Relaxed structures from a DFT study of Ga on P's site at the perfect screw dislocation in InP (F-43m)

They can include metastable forms and reference structures, such as a clean host or a free molecule. Learned potentials proposed many of the starting structures, and made any amorphous part.

The defect in the perfect supercell (GaIn288P287, charge -2), relaxed in r2SCAN:
576
Lattice="21.7031 -20.4618 0 21.7031 20.4618 0 0 0 16.707" pbc="T T T"
P 21.708 -17.902 -0.001
In 24.115 -17.051 0
P 16.88 -14.492 0
P 24.116 -14.493 0
In 19.29 -13.643 -0.001
In 26.527 -13.639 0
P 12.056 -11.083 -0.001
P 19.292 -11.083 -0.001
P 26.525 -11.084 0
In 14.468 -10.233 -0.001
In 21.704 -10.232 -0.001
P 14.468 -7.674 -0.001
P 21.703 -7.674 -0.001
P 28.941 -7.671 0
In 9.645 -6.82 -0.001
In 16.88 -6.823 -0.001
In 24.117 -6.821 -0.001
P 9.648 -4.262 -0.001
P 16.879 -4.265 -0.002
P 24.11 -4.263 -0.002
P 38.63 -4.251 0.001
P 31.32 -4.25 0.034
In 4.825 -3.409 -0.002
In 12.058 -3.41 -0.001
In 19.291 -3.414 -0.002
P 4.825 -0.851 -0.001
P 12.059 -0.853 -0.001
P 26.53 -0.854 -0.001
P 33.738 -0.828 0.032
In -0.002 -0.001 0.001
In 7.235 0.001 -0.001
In 14.47 0 -0.001
P 7.236 2.557 -0.001
P 14.471 2.555 -0.001
P 36.171 2.555 0
In 9.647 3.411 0
P 9.647 5.963 -0.001
P 16.883 5.96 -0.001
In 12.059 6.823 0.001
In 33.76 6.818 -0.002
In 14.482 10.216 0.017
P 14.474 12.74 0.001
In 24.108 13.643 -0.002
In 16.854 13.66 -0.001
P 24.122 16.201 -0.001
In 19.309 17.044 0.018
In 20.491 -17.058 2.086
P 20.496 -14.497 2.088
P 27.736 -14.491 2.088
In 15.672 -13.643 2.087
In 22.907 -13.644 2.088
P 15.673 -11.083 2.088
P 22.907 -11.086 2.089
P 30.149 -11.078 2.086
In 10.85 -10.231 2.087
In 18.085 -10.233 2.088
In 25.32 -10.23 2.088
In 32.565 -10.214 2.079
P 10.851 -7.672 2.087
P 18.085 -7.675 2.087
P 25.318 -7.675 2.089
P 32.562 -7.663 2.078
In 13.262 -6.822 2.087
In 20.498 -6.824 2.087
In 27.735 -6.819 2.083
In 34.984 -6.803 2.063
P 6.033 -4.26 2.087
P 13.263 -4.264 2.087
P 20.494 -4.266 2.086
P 27.698 -4.263 2.102
P 34.952 -4.252 2.111
In 8.443 -3.409 2.087
In 15.674 -3.412 2.086
In 22.907 -3.413 2.086
In 30.116 -3.415 2.092
In 37.367 -3.432 2.064
P 1.213 -0.851 2.089
P 8.443 -0.852 2.088
P 15.676 -0.855 2.087
P 22.909 -0.854 2.086
P 37.37 -0.862 2.078
P 30.139 -0.849 2.095
In 3.619 0.002 2.089
In 10.853 0.001 2.088
In 18.089 -0.003 2.086
In 25.325 -0.003 2.084
In 32.55 0.028 2.09
In 39.776 -0.014 2.079
P 3.622 2.56 2.089
P 10.854 2.556 2.089
P 18.089 2.552 2.086
P 25.321 2.557 2.086
P 32.542 2.59 2.101
P 39.786 2.552 2.086
In 6.031 3.415 2.088
In 13.266 3.41 2.089
In 20.499 3.411 2.086
In 27.736 3.408 2.084
In 34.965 3.407 2.083
P 13.266 5.962 2.089
P 20.498 5.967 2.085
P 27.731 5.969 2.085
P 34.965 5.971 2.089
In 8.445 6.83 2.086
In 15.683 6.805 2.096
In 22.908 6.823 2.085
In 30.142 6.824 2.085
P 15.687 9.349 2.103
P 22.908 9.379 2.085
P 30.141 9.384 2.086
In 18.085 10.236 2.09
In 25.317 10.233 2.085
P 18.087 12.788 2.083
P 25.32 12.791 2.086
In 20.492 13.642 2.09
In 27.729 13.645 2.086
P 20.529 16.198 2.103
In 22.925 17.051 2.096
P 21.702 -17.906 4.175
In 24.112 -17.052 4.176
P 16.877 -14.499 4.176
P 24.116 -14.494 4.176
In 19.288 -13.648 4.176
In 26.528 -13.637 4.175
P 12.055 -11.081 4.177
P 19.289 -11.088 4.176
P 26.53 -11.081 4.176
In 14.467 -10.233 4.176
In 21.702 -10.235 4.177
In 28.945 -10.222 4.173
P 14.467 -7.674 4.176
P 21.7 -7.677 4.177
P 28.942 -7.667 4.175
In 9.646 -6.819 4.175
In 16.879 -6.824 4.175
In 24.114 -6.822 4.176
In 31.362 -6.81 4.166
P 9.65 -4.261 4.174
P 16.877 -4.266 4.174
P 24.096 -4.265 4.181
P 31.342 -4.254 4.176
P 38.586 -4.262 4.17
In 4.832 -3.407 4.179
In 12.06 -3.41 4.176
In 19.288 -3.415 4.173
In 26.508 -3.41 4.184
In 33.769 -3.416 4.179
P 12.06 -0.853 4.176
P 19.293 -0.858 4.173
P 26.519 -0.85 4.179
P 40.992 -0.856 4.173
P 4.828 -0.849 4.177
P 33.75 -0.849 4.175
In 7.237 0.004 4.176
In 14.472 -0.001 4.176
In 21.704 -0.002 4.173
In 28.937 0.001 4.175
In 36.166 -0.016 4.166
P 7.238 2.561 4.176
P 14.472 2.554 4.177
P 21.704 2.556 4.173
P 28.932 2.563 4.179
P 36.167 2.551 4.174
In 9.65 3.417 4.176
In 16.887 3.401 4.179
In 24.116 3.41 4.173
In 31.341 3.427 4.184
In 38.577 3.399 4.173
P 9.65 5.972 4.176
P 16.889 5.953 4.183
P 24.115 5.968 4.173
P 31.341 5.986 4.18
In 12.063 6.83 4.175
In 19.295 6.821 4.176
In 26.526 6.822 4.173
In 33.759 6.82 4.176
P 12.061 9.383 4.173
P 19.296 9.375 4.176
P 26.526 9.381 4.173
In 14.477 10.237 4.174
In 21.704 10.231 4.177
In 28.934 10.237 4.172
P 14.47 12.787 4.17
P 21.708 12.787 4.176
P 28.938 12.794 4.173
In 16.879 13.643 4.172
In 24.115 13.641 4.176
P 24.132 16.199 4.183
In 19.289 17.044 4.174
In 21.697 20.456 4.175
In 20.492 -17.059 6.264
P 20.497 -14.498 6.264
P 27.735 -14.49 6.264
In 15.671 -13.649 6.264
In 22.907 -13.643 6.264
P 15.671 -11.087 6.264
P 22.91 -11.085 6.264
P 30.148 -11.077 6.264
In 10.85 -10.229 6.264
In 18.083 -10.236 6.264
In 25.324 -10.229 6.264
P 10.851 -7.67 6.264
P 18.082 -7.678 6.264
P 25.321 -7.672 6.264
P 32.558 -7.665 6.263
In 13.262 -6.821 6.264
In 20.495 -6.826 6.264
In 27.738 -6.817 6.264
In 34.978 -6.819 6.262
P 6.042 -4.261 6.263
P 13.264 -4.264 6.264
P 20.484 -4.268 6.264
P 27.723 -4.259 6.265
P 34.968 -4.264 6.26
In 8.449 -3.407 6.264
In 15.675 -3.413 6.264
In 22.892 -3.411 6.264
In 30.143 -3.412 6.263
In 37.38 -3.422 6.263
P 1.207 -0.853 6.264
P 15.677 -0.857 6.264
P 22.903 -0.853 6.264
P 37.371 -0.858 6.264
P 8.446 -0.85 6.264
P 30.138 -0.849 6.263
In 3.615 0.001 6.264
In 10.856 0.004 6.264
In 18.091 -0.009 6.264
In 25.317 0.002 6.264
In 32.556 0 6.262
In 39.781 -0.012 6.264
P 18.093 2.545 6.263
P 3.619 2.559 6.264
P 10.856 2.56 6.264
P 25.315 2.561 6.264
P 32.547 2.565 6.264
P 39.785 2.552 6.264
In 6.03 3.415 6.264
In 13.268 3.415 6.264
In 20.502 3.408 6.264
In 27.728 3.414 6.264
In 34.963 3.401 6.264
P 13.267 5.969 6.264
P 20.502 5.964 6.264
P 27.727 5.974 6.264
P 34.962 5.965 6.264
In 8.445 6.83 6.264
In 15.68 6.821 6.264
In 22.912 6.82 6.264
In 30.135 6.837 6.264
P 15.679 9.374 6.264
P 22.913 9.376 6.264
P 30.138 9.393 6.264
In 10.861 10.243 6.264
In 18.088 10.234 6.263
In 25.322 10.231 6.264
P 18.088 12.788 6.263
P 25.325 12.788 6.264
In 20.496 13.641 6.263
In 27.733 13.644 6.263
P 20.504 16.198 6.264
In 22.91 17.05 6.264
P 24.096 -4.265 8.348
In 4.833 -3.407 8.348
In 26.508 -3.41 8.345
In 33.769 -3.416 8.342
P 26.519 -0.85 8.349
P 33.75 -0.849 8.35
P 28.932 2.563 8.349
In 16.887 3.401 8.348
In 31.341 3.427 8.345
P 16.89 5.952 8.344
P 31.341 5.986 8.347
P 24.133 16.199 8.344
P 21.702 -17.906 8.353
In 24.112 -17.052 8.353
P 16.877 -14.499 8.353
P 24.116 -14.494 8.353
In 19.288 -13.648 8.352
In 26.528 -13.637 8.353
P 12.055 -11.081 8.352
P 19.29 -11.088 8.352
P 26.53 -11.081 8.353
In 14.467 -10.233 8.352
In 21.702 -10.235 8.352
In 28.945 -10.222 8.355
P 14.467 -7.674 8.353
P 21.7 -7.677 8.352
P 28.942 -7.667 8.354
In 9.646 -6.819 8.353
In 16.879 -6.824 8.352
In 24.114 -6.822 8.352
In 31.362 -6.81 8.361
P 9.65 -4.261 8.354
P 16.877 -4.266 8.353
P 31.343 -4.254 8.35
P 38.585 -4.262 8.356
In 12.06 -3.41 8.353
In 19.288 -3.415 8.355
P 12.06 -0.853 8.352
P 19.293 -0.858 8.354
P 40.992 -0.856 8.355
P 4.828 -0.849 8.351
In 7.237 0.004 8.351
In 14.472 -0.001 8.352
In 21.704 -0.002 8.355
In 28.937 0.001 8.352
In 36.166 -0.016 8.361
P 7.239 2.561 8.352
P 14.472 2.554 8.351
P 21.704 2.556 8.354
P 36.166 2.551 8.354
In 9.65 3.417 8.352
In 24.116 3.41 8.356
In 38.577 3.399 8.355
P 9.65 5.972 8.353
P 24.114 5.968 8.355
In 12.063 6.83 8.353
In 19.295 6.821 8.351
In 26.525 6.822 8.354
In 33.758 6.82 8.352
P 12.061 9.383 8.355
P 19.297 9.375 8.351
P 26.525 9.38 8.354
In 14.477 10.237 8.353
In 21.704 10.231 8.351
In 28.934 10.237 8.355
P 14.47 12.788 8.355
P 21.708 12.787 8.351
P 28.938 12.794 8.354
In 16.88 13.643 8.355
In 24.115 13.641 8.351
In 19.289 17.044 8.354
In 21.697 20.456 8.354
In 20.491 -17.058 10.442
P 20.496 -14.497 10.441
P 27.736 -14.491 10.441
In 15.672 -13.644 10.441
In 22.906 -13.644 10.441
P 15.673 -11.083 10.44
P 22.907 -11.086 10.44
P 30.149 -11.078 10.443
In 10.85 -10.231 10.442
In 18.085 -10.233 10.44
In 25.32 -10.23 10.441
In 32.565 -10.214 10.449
P 10.851 -7.672 10.441
P 18.085 -7.675 10.44
P 25.318 -7.674 10.44
P 32.562 -7.663 10.449
In 13.262 -6.822 10.441
In 20.498 -6.824 10.441
In 27.735 -6.819 10.445
P 6.034 -4.26 10.441
P 13.263 -4.264 10.442
P 20.494 -4.266 10.442
P 27.699 -4.263 10.427
P 34.951 -4.252 10.408
In 8.443 -3.409 10.441
In 15.674 -3.412 10.442
In 22.907 -3.412 10.442
In 30.116 -3.415 10.436
P 1.213 -0.851 10.439
P 8.443 -0.852 10.44
P 15.676 -0.855 10.441
P 22.909 -0.854 10.442
P 37.37 -0.862 10.45
P 30.138 -0.849 10.432
In 3.619 0.003 10.439
In 10.853 0.001 10.441
In 18.089 -0.004 10.442
In 25.325 -0.003 10.444
In 32.55 0.027 10.435
In 39.777 -0.014 10.449
P 3.621 2.561 10.44
P 10.854 2.556 10.44
P 18.089 2.552 10.441
P 25.321 2.557 10.442
P 32.542 2.589 10.427
P 39.786 2.551 10.443
In 6.031 3.415 10.44
In 13.266 3.41 10.44
In 20.499 3.411 10.442
In 27.736 3.408 10.444
In 34.964 3.406 10.445
P 13.267 5.962 10.439
P 20.498 5.967 10.442
P 27.731 5.969 10.442
P 34.965 5.97 10.44
In 8.445 6.83 10.442
In 15.684 6.805 10.431
In 22.908 6.823 10.443
In 30.142 6.824 10.442
P 15.688 9.348 10.424
P 22.908 9.38 10.443
P 30.141 9.384 10.442
In 18.085 10.236 10.437
In 25.317 10.233 10.442
P 18.087 12.788 10.443
P 25.32 12.791 10.442
In 20.493 13.642 10.437
In 27.729 13.645 10.441
P 20.53 16.198 10.424
In 22.926 17.051 10.431
In 34.983 -6.803 10.462
In 37.367 -3.432 10.463
P 21.708 -17.902 12.529
In 24.115 -17.051 12.528
P 16.88 -14.492 12.528
P 24.116 -14.493 12.529
In 19.29 -13.643 12.529
In 26.527 -13.638 12.529
P 12.056 -11.083 12.53
P 19.291 -11.083 12.528
P 26.526 -11.083 12.528
In 14.468 -10.233 12.529
In 21.704 -10.232 12.529
In 28.94 -10.223 12.532
P 14.468 -7.674 12.53
P 21.703 -7.674 12.529
P 28.941 -7.671 12.528
In 9.645 -6.82 12.53
In 16.88 -6.823 12.529
In 24.117 -6.821 12.53
P 9.648 -4.262 12.529
P 16.879 -4.265 12.529
P 24.109 -4.263 12.53
P 38.63 -4.252 12.524
P 31.32 -4.249 12.493
In 4.825 -3.409 12.529
In 12.058 -3.41 12.53
In 19.291 -3.414 12.53
In 26.528 -3.415 12.533
P 4.826 -0.851 12.529
P 12.059 -0.853 12.529
P 19.294 -0.857 12.53
P 26.53 -0.854 12.529
P 41.004 -0.853 12.531
P 33.738 -0.829 12.492
In -0.002 -0.002 12.527
In 7.235 0.001 12.528
In 14.47 0 12.529
In 21.706 -0.002 12.53
In 28.952 -0.01 12.533
P 7.236 2.557 12.529
P 14.47 2.555 12.529
P 21.705 2.556 12.53
P 28.94 2.555 12.529
P 36.171 2.554 12.528
In 9.647 3.411 12.528
In 16.884 3.407 12.529
In 24.118 3.409 12.531
In 31.353 3.411 12.532
In 38.577 3.406 12.532
P 9.647 5.964 12.529
P 16.883 5.959 12.528
P 24.114 5.968 12.53
P 31.346 5.974 12.53
In 12.06 6.824 12.527
In 19.29 6.826 12.529
In 26.526 6.821 12.53
In 33.76 6.818 12.53
P 12.061 9.37 12.531
P 19.288 9.38 12.531
P 26.525 9.38 12.53
In 14.484 10.218 12.508
In 21.696 10.236 12.53
In 28.934 10.234 12.53
P 14.474 12.741 12.523
P 21.7 12.792 12.53
P 28.936 12.792 12.529
In 24.108 13.643 12.529
In 16.855 13.659 12.528
P 24.122 16.201 12.528
In 19.309 17.043 12.508
In 31.365 -6.8 12.551
In 33.779 -3.423 12.562
In 36.158 -0.021 12.551
In 20.507 -17.038 14.618
P 20.505 -14.481 14.618
P 27.723 -14.505 14.617
In 15.673 -13.645 14.617
In 22.915 -13.634 14.618
P 15.674 -11.084 14.618
P 22.912 -11.078 14.618
P 30.125 -11.109 14.618
In 10.851 -10.231 14.618
In 18.085 -10.234 14.617
In 25.325 -10.226 14.618
In 32.535 -10.243 14.617
P 10.851 -7.672 14.618
P 18.085 -7.675 14.617
P 25.322 -7.67 14.618
P 32.549 -7.72 14.617
In 13.262 -6.822 14.618
In 20.498 -6.824 14.618
In 27.741 -6.816 14.618
In 34.968 -6.778 14.616
P 6.033 -4.26 14.617
P 13.263 -4.264 14.618
P 20.495 -4.266 14.618
P 27.733 -4.26 14.617
Ga 34.965 -4.262 14.613
In 8.442 -3.409 14.617
In 15.675 -3.412 14.617
In 22.908 -3.413 14.618
In 30.17 -3.429 14.617
In 37.339 -3.425 14.616
P 1.208 -0.853 14.618
P 8.442 -0.852 14.617
P 15.676 -0.855 14.618
P 22.911 -0.854 14.618
P 30.154 -0.86 14.617
P 37.419 -0.831 14.617
In 3.614 -0.003 14.618
In 10.853 0.001 14.618
In 18.089 -0.003 14.617
In 25.328 -0.004 14.617
In 32.581 -0.017 14.616
In 39.794 0.024 14.618
P 3.615 2.555 14.618
P 10.853 2.556 14.618
P 18.089 2.552 14.617
P 25.323 2.556 14.618
P 32.552 2.557 14.617
P 39.807 2.585 14.618
In 6.024 3.404 14.617
In 13.265 3.412 14.618
In 20.499 3.411 14.617
In 27.738 3.406 14.617
In 34.965 3.402 14.618
P 13.265 5.964 14.617
P 20.497 5.968 14.617
P 27.732 5.968 14.617
P 34.965 5.968 14.618
In 8.431 6.808 14.618
In 15.678 6.821 14.617
In 22.907 6.823 14.618
In 30.143 6.824 14.617
P 15.673 9.367 14.616
P 22.906 9.38 14.617
P 30.141 9.384 14.617
In 18.074 10.244 14.617
In 25.316 10.233 14.617
P 18.076 12.796 14.617
P 25.319 12.791 14.617
In 20.48 13.648 14.617
In 27.728 13.644 14.617
P 20.506 16.204 14.617
In 22.908 17.049 14.617
In 28.939 -10.224 16.704
In 31.364 -6.801 16.683
In 26.529 -3.415 16.703
In 33.779 -3.422 16.662
P 19.294 -0.857 16.705
P 41.004 -0.852 16.704
In 21.706 -0.002 16.705
In 28.952 -0.01 16.702
In 36.159 -0.02 16.683
P 21.705 2.556 16.705
P 28.94 2.555 16.705
In 16.884 3.407 16.705
In 24.118 3.409 16.705
In 31.353 3.411 16.702
In 38.577 3.407 16.704
P 24.114 5.968 16.705
P 31.346 5.974 16.705
In 19.29 6.826 16.705
In 26.526 6.821 16.704
P 12.06 9.369 16.704
P 19.288 9.38 16.704
P 26.525 9.38 16.705
In 21.696 10.236 16.705
In 28.934 10.234 16.705
P 21.7 12.792 16.704
P 28.936 12.792 16.705
